Relaxed structures: I4/mcm Fe2B(211) on Fm-3m Cu(110)

2 cells of Fe2B(211) on 6 of Cu(110), with [11-3] along [001]; the film is strained by +1.2% and −2.0% in the plane and +0.4% along its normal. The learned potential PET-MAD placed the film on the substrate, for up to three pairs of terminations. DFT then relaxed up to 6 Å on each side of the interface, with the rest of the substrate held and the rest of the film rigid, and the same atoms of each slab alone.

The interface (24 B, 60 Cu and 48 Fe atoms), relaxed in r2SCAN+rVV10:
132
Lattice="0 7.1388 0 -7.5718 -3.5694 0 0 0 38.4" pbc="T T F"
Cu -6.306 -1.787 7.355
Cu -6.306 1.783 7.355
Cu -3.782 1.783 7.355
Cu -1.258 1.783 7.355
Cu -3.782 5.352 7.355
Cu -1.258 5.352 7.355
Cu -7.568 -0.002 8.49
Cu -5.044 -0.002 8.49
Cu -2.52 -0.002 8.49
Cu -7.568 3.568 8.49
Cu -5.044 3.568 8.49
Cu -2.52 3.568 8.49
Cu -6.305 -1.784 9.787
Cu -6.305 1.785 9.787
Cu -3.781 1.785 9.787
Cu -1.257 1.785 9.787
Cu -3.781 5.354 9.787
Cu -1.257 5.354 9.787
Cu -7.57 0 11.022
Cu -5.046 0 11.022
Cu -2.523 0 11.022
Cu -7.57 3.569 11.022
Cu -5.046 3.569 11.022
Cu -2.523 3.569 11.022
Cu -6.31 -1.785 12.261
Cu -3.786 -1.785 12.261
Cu -6.31 1.785 12.261
Cu -3.786 1.785 12.261
Cu -1.262 1.785 12.261
Cu -1.262 5.354 12.261
Cu -5.053 -0.017 13.507
Cu -2.523 -0.01 13.525
Cu -0.011 -0.002 13.542
Cu -5.053 3.589 13.508
Cu -2.521 3.584 13.538
Cu -0.008 3.571 13.538
Cu -3.794 1.789 14.72
Cu -6.349 -1.786 14.795
Cu -3.778 -1.781 14.791
Cu -6.307 1.786 14.753
Cu -1.284 1.794 14.789
Cu -1.262 5.351 14.83
Cu -5.089 -0.048 15.969
Cu -2.524 0.001 16.026
Cu -5.058 3.621 15.971
Cu -0.01 -0.002 16.06
Cu -2.535 3.586 16.084
Cu -0.019 3.578 16.068
Cu -3.87 1.736 17.116
Cu -6.369 1.828 17.201
Cu -1.147 1.734 17.293
Cu -6.325 -1.813 17.429
Cu -3.794 -1.697 17.385
Cu -1.357 5.422 17.44
Cu -5.245 0.114 18.381
Cu -4.947 3.524 18.356
Cu -2.584 0.289 18.525
Cu -2.55 3.182 18.508
Cu -0.082 3.702 18.567
Cu -7.439 3.406 18.711
Fe -0.571 1.727 20.116
B -3.788 3.583 20.127
B 0 5.309 20.08
Fe -4.191 -0.215 20.34
Fe -5.467 2.174 20.323
Fe -5.563 -2.368 20.393
Fe -1.676 4.104 20.495
Fe -1.754 -0.667 20.551
Fe -6.615 -0.028 20.829
Fe -2.911 1.755 20.797
B -7.233 3.423 20.881
B -3.461 5.135 20.97
B -6.935 -1.761 21.997
B -3.116 0.062 22.108
Fe -7.534 1.743 22.202
Fe -3.753 3.5 22.23
Fe -4.881 -1.255 22.498
Fe -1.063 0.56 22.472
Fe -4.928 1.173 22.482
Fe -1.123 2.95 22.488
Fe -6.078 3.539 22.784
Fe -2.291 5.325 22.827
B -6.65 -0.057 22.991
B -2.85 1.719 22.994
B -6.355 1.784 24.017
B -2.563 3.565 24.025
Fe -6.932 -1.816 24.173
Fe -3.143 -0.026 24.202
Fe -4.312 2.355 24.502
Fe -0.527 4.143 24.503
Fe -4.322 4.741 24.518
Fe -0.533 6.534 24.508
Fe -5.48 -0.016 24.829
Fe -1.685 1.772 24.838
B -6.062 3.546 25.006
B -2.276 5.331 25.006
B -5.768 -1.793 26.011
B -1.982 -0.008 26.011
Fe -6.348 1.779 26.177
Fe -2.562 3.564 26.177
Fe -7.515 -2.974 26.511
Fe -3.729 -1.189 26.511
Fe -7.514 -0.597 26.515
Fe -3.728 1.188 26.515
Fe -4.895 3.574 26.849
Fe -1.109 5.358 26.849
B -5.474 0.007 27.016
B -1.689 1.792 27.016
B -5.181 1.807 28.021
B -1.395 3.591 28.021
Fe -5.76 -1.76 28.188
Fe -1.974 0.024 28.188
Fe -6.927 0.625 28.521
Fe -3.142 2.41 28.521
Fe -6.926 3.003 28.526
Fe -3.14 4.787 28.526
Fe -4.308 0.034 28.859
Fe -0.522 1.819 28.859
B -4.887 3.606 29.026
B -1.101 5.391 29.026
B -4.593 -1.733 30.031
B -0.807 0.052 30.031
Fe -5.173 1.839 30.198
Fe -1.387 3.624 30.198
Fe -6.34 -2.914 30.532
Fe -2.554 -1.129 30.532
Fe -6.339 -0.537 30.536
Fe -2.553 1.248 30.536
Fe -7.506 1.849 30.869
Fe -3.72 3.634 30.869
B -4.3 0.067 31.036
B -0.514 1.852 31.036

The strained slab of I4/mcm Fe2B(211) alone (24 B and 48 Fe atoms), relaxed in r2SCAN+rVV10:
72
Lattice="0 7.1388 0 -7.5718 -3.5694 0 0 0 25.6" pbc="T T F"
Fe -4.281 -0.143 7.488
Fe -0.495 1.642 7.488
B -3.787 3.527 7.455
B -0.001 5.312 7.455
Fe -5.465 2.258 7.659
Fe -1.679 4.043 7.659
Fe -5.539 -2.44 7.869
Fe -1.753 -0.655 7.869
Fe -6.701 0.002 8.11
Fe -2.915 1.786 8.11
B -7.237 3.367 8.094
B -3.451 5.151 8.094
B -6.917 -1.678 9.362
B -3.131 0.107 9.362
Fe -7.552 1.759 9.542
Fe -3.766 3.544 9.542
Fe -4.849 -1.19 9.759
Fe -1.063 0.594 9.759
Fe -4.939 1.215 9.76
Fe -1.153 3 9.76
Fe -6.101 3.579 10.086
Fe -2.315 5.363 10.086
B -6.651 -0.034 10.295
B -2.865 1.75 10.295
B -6.353 1.814 11.319
B -2.567 3.599 11.319
Fe -6.941 -1.787 11.487
Fe -3.156 -0.002 11.487
Fe -4.318 2.377 11.8
Fe -0.533 4.162 11.8
Fe -4.331 4.769 11.804
Fe -0.545 6.554 11.804
Fe -5.484 0.013 12.124
Fe -1.698 1.798 12.124
B -6.069 3.573 12.297
B -2.283 5.357 12.297
B -5.776 -1.766 13.303
B -1.99 0.018 13.303
Fe -6.355 1.806 13.469
Fe -2.569 3.59 13.469
Fe -7.522 -2.947 13.803
Fe -3.736 -1.163 13.803
Fe -7.521 -0.57 13.807
Fe -3.735 1.214 13.807
Fe -4.902 3.6 14.141
Fe -1.116 5.385 14.141
B -5.482 0.033 14.308
B -1.696 1.818 14.308
B -5.188 1.833 15.313
B -1.402 3.618 15.313
Fe -5.768 -1.734 15.48
Fe -1.982 0.051 15.48
Fe -6.935 0.652 15.813
Fe -3.149 2.437 15.813
Fe -6.934 3.029 15.818
Fe -3.148 4.814 15.818
Fe -4.315 0.061 16.151
Fe -0.529 1.846 16.151
B -4.894 3.633 16.318
B -1.109 5.418 16.318
B -4.601 -1.706 17.323
B -0.815 0.079 17.323
Fe -5.18 1.866 17.49
Fe -1.394 3.65 17.49
Fe -6.348 -2.887 17.823
Fe -2.562 -1.103 17.823
Fe -6.346 -0.51 17.828
Fe -2.56 1.275 17.828
Fe -7.513 1.876 18.161
Fe -3.728 3.66 18.161
B -4.307 0.094 18.328
B -0.521 1.878 18.328
